Relaxed structures from a DFT study of these cases:
- F in place of one Si atom in the top plane of the Co/Si-terminated CoSi(100) surface
- F in place of one Si atom 0.6 Å below the Co/Si-terminated CoSi(100) surface
- F in place of one Si atom 3.0 Å below the Co/Si-terminated CoSi(100) surface
- F in place of one Si atom 4.4 Å below the Co/Si-terminated CoSi(100) surface

They can include metastable forms, forms that only their symmetry keeps from distorting, and reference structures, such as a clean host or a free molecule. Many lattices were held, and may come from another functional. Learned potentials proposed many of the starting structures, and made any amorphous part.

A slab (40 Co, 1 F and 39 Si atoms), relaxed in rev-vdW-DF2 with the first 24 atoms held:
80
Lattice="8.833 0 0 0 8.833 0 0 0 23.3" pbc="T T F"
Co 3.776 1.568 5.5
Co 8.193 1.568 5.5
Co 3.776 5.985 5.5
Co 8.193 5.985 5.5
Si 2.903 3.722 5.555
Si 7.319 3.722 5.555
Si 2.903 8.139 5.555
Si 7.319 8.139 5.555
Si 1.514 1.514 6.374
Si 5.93 1.514 6.374
Co 0.64 3.776 6.428
Co 5.056 3.776 6.428
Si 1.514 5.93 6.374
Si 5.93 5.93 6.374
Co 0.64 8.193 6.428
Co 5.056 8.193 6.428
Co 2.848 2.848 7.708
Co 7.265 2.848 7.708
Co 2.848 7.265 7.708
Co 7.265 7.265 7.708
Si 3.722 0.695 7.763
Si 8.139 0.695 7.763
Si 3.722 5.111 7.763
Si 8.139 5.111 7.763
Co 1.574 0.631 8.633
Co 5.996 0.632 8.633
Si 0.687 2.891 8.569
Si 5.106 2.892 8.565
Co 1.573 5.044 8.631
Co 5.994 5.047 8.632
Si 0.687 7.309 8.566
Si 5.106 7.31 8.565
Co 3.784 1.553 9.918
Co 8.197 1.557 9.927
Co 3.777 5.97 9.915
Co 8.192 5.971 9.921
Si 2.902 3.707 9.969
Si 7.322 3.707 9.979
Si 2.904 8.126 9.968
Si 7.322 8.131 9.981
Si 1.512 1.495 10.792
Si 5.938 1.502 10.792
Co 5.058 3.761 10.824
Si 1.51 5.91 10.782
Si 5.927 5.927 10.777
Co 0.637 8.173 10.836
Co 5.061 8.182 10.829
Co 0.641 3.747 10.856
Co 2.84 2.835 12.109
Co 7.266 2.83 12.136
Co 2.834 7.25 12.106
Co 7.259 7.252 12.127
Si 3.719 0.671 12.186
Si 8.171 0.684 12.243
Si 3.712 5.089 12.191
Si 8.139 5.08 12.184
Co 1.568 0.638 13.004
Co 6.027 0.648 13.02
Si 5.109 2.903 12.981
Co 1.558 5.051 13.012
Co 5.97 5.08 12.985
Si 0.695 7.299 12.991
Si 5.093 7.326 12.995
Si 0.749 2.838 13.063
Co 3.768 1.604 14.253
Co 8.118 5.949 14.304
Co 3.699 5.999 14.304
Co 8.139 1.584 14.415
Si 2.862 3.723 14.524
Si 7.255 3.77 14.456
Si 7.285 8.117 14.525
Si 2.877 8.213 14.503
Co 0.626 3.771 15.145
Co 5.076 3.809 15.103
Co 0.642 8.106 15.071
Co 5.082 8.221 15.105
Si 5.867 1.607 15.168
Si 1.461 5.966 15.164
Si 5.862 6.009 15.153
F 0.37 2.086 16.049

A slab (40 Co, 1 F and 39 Si atoms), relaxed in rev-vdW-DF2 with the first 24 atoms held:
80
Lattice="8.833 0 0 0 8.833 0 0 0 23.3" pbc="T T F"
Co 3.776 1.568 5.5
Co 8.193 1.568 5.5
Co 3.776 5.985 5.5
Co 8.193 5.985 5.5
Si 2.903 3.722 5.555
Si 7.319 3.722 5.555
Si 2.903 8.139 5.555
Si 7.319 8.139 5.555
Si 1.514 1.514 6.374
Si 5.93 1.514 6.374
Co 0.64 3.776 6.428
Co 5.056 3.776 6.428
Si 1.514 5.93 6.374
Si 5.93 5.93 6.374
Co 0.64 8.193 6.428
Co 5.056 8.193 6.428
Co 2.848 2.848 7.708
Co 7.265 2.848 7.708
Co 2.848 7.265 7.708
Co 7.265 7.265 7.708
Si 3.722 0.695 7.763
Si 8.139 0.695 7.763
Si 3.722 5.111 7.763
Si 8.139 5.111 7.763
Co 1.576 0.634 8.637
Co 5.994 0.632 8.629
Si 0.692 2.896 8.573
Si 5.104 2.893 8.565
Co 1.575 5.045 8.635
Co 5.994 5.047 8.63
Si 0.689 7.307 8.564
Si 5.102 7.307 8.564
Co 3.777 1.555 9.917
Co 8.2 1.561 9.918
Co 3.772 5.968 9.921
Co 8.2 5.965 9.919
Si 2.896 3.707 9.982
Si 7.332 3.713 9.973
Si 2.899 8.124 9.972
Si 7.319 8.124 9.965
Si 1.507 1.506 10.805
Si 5.929 1.501 10.776
Co 5.053 3.763 10.824
Si 1.513 5.905 10.799
Si 5.925 5.919 10.777
Co 0.641 8.174 10.824
Co 5.051 8.173 10.827
Co 0.65 3.752 10.882
Co 2.829 2.834 12.13
Co 7.243 2.844 12.109
Co 2.83 7.255 12.123
Co 7.247 7.253 12.103
Si 3.711 0.678 12.187
Si 8.149 0.692 12.165
Si 3.711 5.084 12.206
Si 8.141 5.08 12.19
Co 6.003 0.623 12.972
Co 1.561 0.663 13.036
Si 5.121 2.913 12.981
Co 5.979 5.078 12.992
Si 0.673 7.327 12.976
Si 5.081 7.307 12.994
Co 1.579 5.06 13.051
Si 0.774 2.87 13.19
Co 8.093 1.527 14.243
Co 3.818 1.613 14.249
Co 3.677 5.968 14.338
Co 8.111 6.001 14.275
Si 7.326 3.711 14.459
Si 7.271 8.149 14.531
Si 2.879 8.223 14.502
Si 2.924 3.697 14.703
Co 0.629 8.229 15.034
Si 5.917 1.586 15.145
Co 5.158 3.812 15.106
Si 5.864 6.028 15.136
Si 1.45 6.126 15.139
Co 5.064 8.217 15.09
Co 0.556 3.987 15.199
F 2.127 3.304 16.25

A slab (40 Co, 1 F and 39 Si atoms), relaxed in rev-vdW-DF2 with the first 24 atoms held:
80
Lattice="8.833 0 0 0 8.833 0 0 0 23.3" pbc="T T F"
Co 3.776 1.568 5.5
Co 8.193 1.568 5.5
Co 3.776 5.985 5.5
Co 8.193 5.985 5.5
Si 2.903 3.722 5.555
Si 7.319 3.722 5.555
Si 2.903 8.139 5.555
Si 7.319 8.139 5.555
Si 1.514 1.514 6.374
Si 5.93 1.514 6.374
Co 0.64 3.776 6.428
Co 5.056 3.776 6.428
Si 1.514 5.93 6.374
Si 5.93 5.93 6.374
Co 0.64 8.193 6.428
Co 5.056 8.193 6.428
Co 2.848 2.848 7.708
Co 7.265 2.848 7.708
Co 2.848 7.265 7.708
Co 7.265 7.265 7.708
Si 3.722 0.695 7.763
Si 8.139 0.695 7.763
Si 3.722 5.111 7.763
Si 8.139 5.111 7.763
Co 1.577 0.63 8.631
Co 5.993 0.631 8.634
Si 0.69 2.895 8.566
Si 5.106 2.897 8.567
Co 1.577 5.049 8.63
Co 5.992 5.048 8.634
Si 0.687 7.307 8.565
Si 5.103 7.307 8.566
Co 3.786 1.555 9.913
Co 8.194 1.56 9.916
Co 3.782 5.966 9.928
Co 8.193 5.968 9.921
Si 2.911 3.714 9.972
Si 7.316 3.708 9.982
Si 2.905 8.121 9.971
Si 7.317 8.125 9.97
Si 1.514 1.503 10.78
Si 5.926 1.507 10.792
Co 0.641 3.755 10.835
Co 5.062 3.766 10.843
Si 1.516 5.915 10.788
Si 5.923 5.914 10.799
Co 0.64 8.175 10.82
Co 5.054 8.173 10.835
Co 2.841 2.834 12.092
Co 7.242 2.832 12.134
Co 2.851 7.248 12.118
Co 7.248 7.263 12.113
Si 3.724 0.677 12.184
Si 8.144 0.684 12.176
Si 8.133 5.082 12.184
Si 3.702 5.054 12.26
Co 1.581 0.633 12.994
Co 5.991 0.642 13.007
Si 0.754 2.911 13.022
Si 5.059 2.916 13.041
Co 1.551 5.074 12.995
Co 5.993 5.06 13.03
Si 0.689 7.309 12.972
Si 5.097 7.3 13.006
Co 3.718 1.501 14.304
Co 8.156 1.554 14.291
Co 3.707 6.014 14.345
Co 8.134 5.998 14.28
Si 7.308 3.713 14.546
Si 2.897 8.148 14.544
Si 7.323 8.17 14.508
Si 1.508 1.615 15.118
Si 5.898 1.6 15.138
Co 0.652 3.79 15.07
Co 5.136 3.767 15.149
Si 1.448 6.018 15.087
Si 5.968 6.074 15.146
Co 0.679 8.217 15.081
Co 5.111 8.224 15.112
F 3.577 4.594 15.894

A slab (40 Co, 1 F and 39 Si atoms), relaxed in rev-vdW-DF2 with the first 24 atoms held:
80
Lattice="8.833 0 0 0 8.833 0 0 0 23.3" pbc="T T F"
Co 3.776 1.568 5.5
Co 8.193 1.568 5.5
Co 3.776 5.985 5.5
Co 8.193 5.985 5.5
Si 2.903 3.722 5.555
Si 7.319 3.722 5.555
Si 2.903 8.139 5.555
Si 7.319 8.139 5.555
Si 1.514 1.514 6.374
Si 5.93 1.514 6.374
Co 0.64 3.776 6.428
Co 5.056 3.776 6.428
Si 1.514 5.93 6.374
Si 5.93 5.93 6.374
Co 0.64 8.193 6.428
Co 5.056 8.193 6.428
Co 2.848 2.848 7.708
Co 7.265 2.848 7.708
Co 2.848 7.265 7.708
Co 7.265 7.265 7.708
Si 3.722 0.695 7.763
Si 8.139 0.695 7.763
Si 3.722 5.111 7.763
Si 8.139 5.111 7.763
Co 1.576 0.632 8.628
Co 5.994 0.631 8.634
Si 0.688 2.897 8.567
Si 5.107 2.896 8.565
Co 1.575 5.049 8.633
Co 5.994 5.047 8.633
Si 0.688 7.307 8.566
Si 5.104 7.306 8.565
Co 3.786 1.556 9.91
Co 8.195 1.562 9.918
Co 3.785 5.964 9.926
Co 8.2 5.966 9.925
Si 2.909 3.714 9.97
Si 7.319 3.711 9.987
Si 2.903 8.123 9.964
Si 7.318 8.122 9.969
Si 1.513 1.503 10.776
Si 5.929 1.507 10.789
Co 5.061 3.763 10.837
Si 1.516 5.91 10.801
Si 5.929 5.913 10.795
Co 0.636 8.18 10.825
Co 5.054 8.177 10.828
Co 0.642 3.766 10.853
Co 2.83 2.832 12.091
Co 7.234 2.836 12.143
Co 2.832 7.257 12.099
Co 7.257 7.255 12.112
Si 3.721 0.677 12.182
Si 8.137 0.681 12.183
Si 3.699 5.052 12.242
Si 8.149 5.087 12.216
Co 1.576 0.636 12.987
Co 5.988 0.636 13.003
Si 0.734 2.901 13.016
Si 5.045 2.902 13.019
Co 6.001 5.055 13.017
Si 0.694 7.306 12.986
Si 5.111 7.309 12.982
Co 1.576 5.077 13.056
Co 3.695 1.501 14.306
Co 8.114 1.54 14.299
Co 3.76 6.043 14.269
Co 8.171 5.995 14.321
Si 2.877 8.122 14.535
Si 7.307 8.139 14.536
Si 7.301 3.73 14.579
Co 0.639 3.753 15.039
Si 1.491 1.617 15.11
Si 5.861 1.579 15.144
Co 5.112 3.776 15.088
Si 5.91 6.018 15.144
Co 0.665 8.239 15.067
Co 5.094 8.214 15.1
Si 1.524 6.029 15.245
F 1.788 5.648 16.84

A slab (40 Co, 1 F and 39 Si atoms), relaxed in rev-vdW-DF2 with the first 24 atoms held:
80
Lattice="8.833 0 0 0 8.833 0 0 0 23.3" pbc="T T F"
Co 3.776 1.568 5.5
Co 8.193 1.568 5.5
Co 3.776 5.985 5.5
Co 8.193 5.985 5.5
Si 2.903 3.722 5.555
Si 7.319 3.722 5.555
Si 2.903 8.139 5.555
Si 7.319 8.139 5.555
Si 1.514 1.514 6.374
Si 5.93 1.514 6.374
Co 0.64 3.776 6.428
Co 5.056 3.776 6.428
Si 1.514 5.93 6.374
Si 5.93 5.93 6.374
Co 0.64 8.193 6.428
Co 5.056 8.193 6.428
Co 2.848 2.848 7.708
Co 7.265 2.848 7.708
Co 2.848 7.265 7.708
Co 7.265 7.265 7.708
Si 3.722 0.695 7.763
Si 8.139 0.695 7.763
Si 3.722 5.111 7.763
Si 8.139 5.111 7.763
Co 1.576 0.633 8.626
Co 5.994 0.637 8.637
Si 0.691 2.893 8.573
Si 5.107 2.89 8.568
Co 1.58 5.049 8.629
Co 5.997 5.041 8.63
Si 0.698 7.315 8.571
Si 5.111 7.312 8.566
Co 3.776 1.559 9.885
Co 8.203 1.561 9.923
Co 3.788 5.972 9.897
Co 8.193 5.976 9.914
Si 2.901 3.709 9.982
Si 7.306 3.695 9.976
Si 7.322 8.132 9.978
Si 2.941 8.165 10.009
Si 1.554 1.51 10.798
Si 5.853 1.465 10.839
Co 0.632 3.786 10.83
Co 5.045 3.76 10.828
Si 1.508 5.93 10.774
Si 5.929 5.917 10.783
Co 5.1 8.144 10.817
Co 0.648 8.179 10.834
Co 7.236 2.839 12.121
Co 2.839 7.175 12.081
Co 7.261 7.247 12.124
Si 8.151 0.693 12.169
Co 2.805 2.927 12.155
Si 3.724 5.088 12.213
Si 8.129 5.098 12.191
F 3.331 0.25 12.814
Co 6.071 0.617 13.024
Co 1.461 0.75 13.008
Si 5.067 2.846 12.959
Si 0.655 2.935 13
Co 5.973 5.043 13.013
Co 1.555 5.086 13.041
Si 0.712 7.331 13.026
Si 5.093 7.317 12.984
Co 3.701 1.569 14.275
Co 8.132 1.582 14.315
Co 8.14 5.986 14.31
Co 3.728 5.995 14.353
Si 7.279 3.732 14.548
Si 7.311 8.143 14.535
Si 2.856 3.734 14.551
Si 5.872 1.587 15.142
Co 0.644 3.784 15.137
Co 5.058 3.757 15.086
Si 5.899 5.981 15.145
Co 0.68 8.225 15.142
Co 5.086 8.206 15.103
Si 1.434 1.599 15.201
Si 1.443 5.97 15.2
Si 2.883 8.023 15.172

A slab (40 Co, 1 F and 39 Si atoms), relaxed in rev-vdW-DF2 with the first 24 atoms held:
80
Lattice="8.833 0 0 0 8.833 0 0 0 23.3" pbc="T T F"
Co 3.776 1.568 5.5
Co 8.193 1.568 5.5
Co 3.776 5.985 5.5
Co 8.193 5.985 5.5
Si 2.903 3.722 5.555
Si 7.319 3.722 5.555
Si 2.903 8.139 5.555
Si 7.319 8.139 5.555
Si 1.514 1.514 6.374
Si 5.93 1.514 6.374
Co 0.64 3.776 6.428
Co 5.056 3.776 6.428
Si 1.514 5.93 6.374
Si 5.93 5.93 6.374
Co 0.64 8.193 6.428
Co 5.056 8.193 6.428
Co 2.848 2.848 7.708
Co 7.265 2.848 7.708
Co 2.848 7.265 7.708
Co 7.265 7.265 7.708
Si 3.722 0.695 7.763
Si 8.139 0.695 7.763
Si 3.722 5.111 7.763
Si 8.139 5.111 7.763
Co 5.992 0.63 8.547
Co 1.586 0.623 8.629
Si 0.685 2.899 8.569
Si 5.107 2.89 8.576
Co 1.58 5.045 8.638
Co 5.995 5.054 8.632
Si 0.685 7.309 8.568
Si 5.108 7.317 8.563
Co 3.72 1.548 9.934
Co 8.24 1.563 9.916
Co 3.769 5.985 9.917
Co 8.191 5.971 9.916
Si 2.905 3.707 9.986
Si 7.278 3.66 10.004
Si 2.893 8.12 9.984
Si 7.325 8.137 9.966
F 5.693 1.289 10.746
Si 1.511 1.505 10.801
Co 0.641 3.768 10.834
Co 5.049 3.821 10.845
Si 1.505 5.924 10.79
Si 5.938 5.931 10.782
Co 5.049 8.127 10.827
Co 0.644 8.18 10.837
Co 2.834 2.839 12.145
Co 2.821 7.254 12.145
Co 7.256 7.268 12.128
Si 3.686 0.659 12.236
Si 8.103 0.719 12.171
Co 7.287 2.893 12.163
Si 3.718 5.092 12.202
Si 8.139 5.101 12.192
Co 1.547 0.657 13.037
Si 0.678 2.91 13.013
Si 5.128 2.881 12.976
Co 1.572 5.074 13.023
Co 5.988 5.08 13.021
Si 0.671 7.331 13.011
Si 5.105 7.32 13.004
Co 5.974 0.657 13.059
Co 3.716 1.577 14.337
Co 8.144 1.572 14.331
Co 3.718 5.992 14.315
Co 8.132 5.996 14.315
Si 2.891 3.744 14.537
Si 7.312 3.745 14.521
Si 7.302 8.175 14.524
Si 2.879 8.161 14.554
Co 0.675 3.809 15.128
Co 5.089 3.799 15.103
Co 0.667 8.215 15.13
Co 5.079 8.214 15.112
Si 1.462 1.606 15.186
Si 5.889 1.604 15.174
Si 1.461 6.019 15.173
Si 5.881 6.02 15.168
